Relaxed point defects in MoSi (P4/nmm)

Each is one defect in a periodic cell, named by the atoms that it adds and removes. Nearby atoms may have rearranged, and its site needn't be the most stable one. Unless it was free, the lattice is the bulk crystal's, which may come from another functional.

Ca in place of one Mo atom (CaMo31Si32), relaxed in r2SCAN:
64
Lattice="6.3619 6.3619 -5.5029 6.3619 -6.3619 -5.5029 -6.3619 -6.3619 -5.5029" pbc="T T T"
Si 3.978 -5.565 -13.075
Mo 2.389 -7.14 -11.816
Mo 2.39 -3.989 -11.816
Mo 5.562 -3.965 -11.811
Mo 0.799 -8.719 -10.19
Mo 0.799 -5.565 -10.191
Mo 3.978 -5.564 -10.19
Mo 0.799 -2.41 -10.19
Mo 4 -2.403 -10.195
Mo 7.161 -2.382 -10.19
Mo 4.007 0.797 -10.19
Mo 7.161 0.797 -10.191
Mo 10.315 0.797 -10.19
Si -0.854 -10.273 -8.915
Si -0.794 -7.152 -8.934
Si 2.392 -7.152 -8.934
Si -0.794 -3.977 -8.934
Si 2.392 -3.977 -8.934
Si 5.574 -3.977 -8.93
Si -0.854 -0.855 -8.914
Si 2.453 -0.856 -8.915
Si 5.573 -0.795 -8.934
Si 8.749 -0.795 -8.935
Si 5.573 2.39 -8.934
Si 8.749 2.39 -8.934
Si -2.398 -8.729 -7.561
Si 0.799 -8.744 -7.572
Si -2.376 -5.564 -7.556
Si 0.799 -5.565 -7.567
Si 3.974 -5.564 -7.556
Si -2.398 -2.4 -7.561
Si 0.799 -2.385 -7.572
Si 3.997 -2.4 -7.561
Si 7.161 -2.378 -7.556
Si 3.982 0.797 -7.572
Si 7.161 0.797 -7.567
Si 7.161 3.972 -7.556
Si 0.798 0.797 -7.489
Mo -3.922 -7.205 -6.352
Mo -3.922 -3.924 -6.352
Mo 5.521 -3.924 -6.352
Mo -0.777 -7.155 -6.313
Mo 2.375 -7.155 -6.313
Mo -0.777 -3.974 -6.313
Mo 2.375 -3.974 -6.313
Mo -0.8 -0.802 -6.308
Mo 2.398 -0.802 -6.308
Mo 5.571 -0.779 -6.313
Mo 2.398 2.396 -6.309
Mo 5.571 2.373 -6.313
Ca -5.562 -5.564 -4.842
Mo -2.362 -2.364 -4.692
Mo 0.799 -2.385 -4.687
Mo 3.96 -2.364 -4.692
Mo 0.799 0.797 -4.682
Mo 3.982 0.797 -4.687
Mo 3.96 3.959 -4.692
Si -3.909 -3.91 -3.412
Si -0.788 -0.79 -3.428
Si 2.386 -0.79 -3.428
Si 2.386 2.385 -3.428
Si -2.365 -2.367 -2.058
Si 0.799 0.798 -2.094
Mo -0.841 -0.843 -0.849

Ca in place of one Si atom (CaMo32Si31), relaxed in r2SCAN:
64
Lattice="6.3619 6.3619 -5.5029 6.3619 -6.3619 -5.5029 -6.3619 -6.3619 -5.5029" pbc="T T T"
Si 4.019 -5.567 -13.039
Si 7.157 -2.429 -13.039
Mo 2.374 -7.157 -11.821
Mo 2.374 -3.977 -11.821
Mo 5.492 -3.901 -11.738
Mo 0.795 -8.749 -10.187
Mo 0.795 -5.567 -10.181
Mo 3.954 -5.567 -10.181
Mo 0.795 -2.384 -10.187
Mo 3.988 -2.398 -10.197
Mo 7.157 -2.364 -10.181
Mo 3.975 0.795 -10.187
Mo 7.157 0.795 -10.181
Mo 10.34 0.795 -10.187
Si -0.872 -10.261 -8.994
Si -0.872 -0.872 -8.994
Si 2.463 -0.872 -8.994
Si -0.779 -7.157 -8.931
Si 2.37 -7.157 -8.931
Si -0.779 -3.977 -8.931
Si 2.37 -3.977 -8.931
Si 5.573 -3.983 -8.937
Si 5.567 -0.779 -8.931
Si 8.747 -0.779 -8.931
Si 5.567 2.37 -8.931
Si 8.747 2.37 -8.931
Ca 0.795 0.795 -7.674
Si -2.403 -8.731 -7.568
Si -2.377 -5.567 -7.573
Si 0.795 -5.567 -7.564
Si 3.967 -5.567 -7.573
Si -2.403 -2.403 -7.568
Si 3.993 -2.403 -7.568
Si 7.157 -2.377 -7.573
Si 7.157 0.795 -7.564
Si 0.795 -2.343 -7.536
Si 3.933 0.795 -7.536
Mo -3.969 -7.164 -6.332
Mo -0.795 -7.145 -6.318
Mo 2.385 -7.145 -6.318
Mo -3.969 -3.969 -6.332
Mo -0.795 -3.988 -6.318
Mo 2.385 -3.988 -6.318
Mo 5.56 -3.969 -6.332
Mo 5.579 -0.795 -6.318
Mo 5.579 2.385 -6.318
Mo -0.87 -0.87 -6.235
Mo 2.461 -0.87 -6.235
Mo 2.461 2.461 -6.235
Mo -5.567 -5.567 -4.902
Mo -2.374 -2.374 -4.695
Mo 0.795 -2.408 -4.678
Mo 3.964 -2.374 -4.695
Mo 0.795 0.795 -4.653
Mo 3.998 0.795 -4.678
Mo 3.964 3.964 -4.695
Si -3.899 -3.899 -3.492
Si -0.789 -0.789 -3.434
Si 2.379 -0.789 -3.434
Si 2.379 2.379 -3.434
Si -2.369 -2.369 -2.065
Si 0.795 -2.395 -2.07
Si 0.795 0.795 -2.085
Mo -0.802 -0.802 -0.83

Fe in place of one Mo atom (FeMo31Si32, net moment 1.8 μB), relaxed in r2SCAN:
64
Lattice="6.3619 6.3619 -5.5029 6.3619 -6.3619 -5.5029 -6.3619 -6.3619 -5.5029" pbc="T T T"
Si 3.975 -5.567 -13.081
Mo 2.388 -7.156 -11.821
Mo 2.388 -3.978 -11.821
Mo 5.568 -3.978 -11.83
Mo 0.795 -8.749 -10.202
Mo 0.795 -5.567 -10.199
Mo 3.984 -5.567 -10.193
Mo 0.795 -2.385 -10.202
Mo 3.981 -2.39 -10.192
Mo 7.157 -2.393 -10.193
Mo 3.975 0.795 -10.202
Mo 7.157 0.795 -10.199
Mo 10.339 0.795 -10.202
Fe 0.795 0.795 -10.069
Si -0.766 -10.368 -8.967
Si -0.766 -0.766 -8.967
Si 2.356 -0.766 -8.967
Si -0.796 -7.157 -8.944
Si 2.386 -7.157 -8.944
Si -0.796 -3.976 -8.944
Si 2.386 -3.976 -8.944
Si 5.571 -3.98 -8.936
Si 5.567 -0.796 -8.944
Si 8.748 -0.796 -8.944
Si -2.392 -8.742 -7.568
Si 0.795 -8.746 -7.578
Si -2.393 -5.567 -7.561
Si 0.795 -5.567 -7.57
Si 3.983 -5.567 -7.561
Si -2.392 -2.392 -7.568
Si 0.795 -2.387 -7.578
Si 3.982 -2.392 -7.568
Si 7.157 -2.393 -7.561
Si 3.978 0.795 -7.578
Si 7.157 0.795 -7.57
Si 0.795 0.795 -7.542
Mo -0.794 -7.16 -6.319
Mo 2.384 -7.16 -6.319
Mo -3.988 -7.145 -6.298
Mo -3.988 -3.988 -6.298
Mo -0.794 -3.974 -6.319
Mo 2.384 -3.974 -6.319
Mo 5.579 -3.988 -6.298
Mo -0.794 -0.794 -6.327
Mo 2.384 -0.794 -6.327
Mo 5.564 -0.794 -6.319
Mo 2.384 2.384 -6.327
Mo 5.564 2.384 -6.319
Mo -2.381 -2.381 -4.689
Mo 0.795 -2.378 -4.69
Mo 3.972 -2.381 -4.689
Mo 0.795 0.795 -4.69
Mo 3.968 0.795 -4.69
Mo 3.972 3.972 -4.689
Si -4.006 -4.006 -3.465
Si -0.795 -3.975 -3.441
Si 2.386 -3.975 -3.441
Si -0.791 -0.791 -3.433
Si 2.382 -0.791 -3.433
Si 2.382 2.382 -3.433
Si -2.38 -2.38 -2.065
Si 0.795 -2.379 -2.058
Si 0.795 0.795 -2.049
Mo -0.783 -0.783 -0.795

Fe in place of one Si atom (FeMo32Si31, net moment 3.8 μB), relaxed in r2SCAN:
64
Lattice="6.3619 6.3619 -5.5029 6.3619 -6.3619 -5.5029 -6.3619 -6.3619 -5.5029" pbc="T T T"
Si 5.588 -3.992 -14.428
Si 3.993 -5.564 -13.061
Si 7.161 -2.397 -13.06
Mo 2.384 -7.157 -11.818
Mo 2.384 -3.972 -11.818
Mo 5.545 -3.949 -11.796
Mo 0.799 -8.742 -10.188
Mo 0.799 -5.564 -10.19
Mo 3.972 -5.564 -10.195
Mo 0.799 -2.386 -10.189
Mo 3.974 -2.377 -10.191
Mo 7.161 -2.375 -10.195
Mo 0.799 0.797 -10.245
Mo 3.983 0.797 -10.188
Mo 7.161 0.797 -10.19
Mo 10.339 0.798 -10.189
Si -0.788 -7.156 -8.939
Si 2.387 -7.156 -8.939
Si -0.788 -3.972 -8.939
Si 2.387 -3.973 -8.939
Si 5.575 -3.979 -8.95
Si -0.773 -0.775 -8.926
Si 2.372 -0.775 -8.925
Si 5.569 -0.79 -8.939
Si 8.753 -0.79 -8.939
Si 2.373 2.371 -8.925
Si 5.57 2.385 -8.939
Si 8.753 2.385 -8.939
Si -2.382 -8.745 -7.573
Si -2.38 -5.564 -7.571
Si 0.8 -5.564 -7.566
Si 3.979 -5.564 -7.571
Si -2.383 -2.385 -7.573
Si 0.799 -2.37 -7.558
Si 3.981 -2.384 -7.573
Si 7.161 -2.382 -7.571
Fe 0.799 0.797 -7.579
Si 3.967 0.798 -7.557
Si 7.162 0.798 -7.566
Mo -3.971 -7.156 -6.315
Mo -0.793 -7.149 -6.315
Mo 2.391 -7.15 -6.315
Mo -3.971 -3.973 -6.315
Mo -0.793 -3.98 -6.315
Mo 2.391 -3.98 -6.315
Mo 5.57 -3.973 -6.315
Mo -0.817 -0.818 -6.294
Mo 2.415 -0.819 -6.293
Mo 5.576 -0.795 -6.316
Mo 2.415 2.413 -6.292
Mo 5.576 2.389 -6.315
Mo -2.388 -2.39 -4.688
Mo 0.799 -2.392 -4.693
Mo 3.986 -2.389 -4.689
Mo 0.799 0.797 -4.703
Mo 3.989 0.798 -4.692
Mo 3.986 3.984 -4.688
Si -0.787 -0.789 -3.447
Si 2.385 -0.788 -3.447
Si 2.385 2.383 -3.446
Si -2.381 -2.383 -2.07
Si 0.799 -2.385 -2.068
Si 0.799 0.798 -2.068
Mo -0.792 -0.794 -0.813
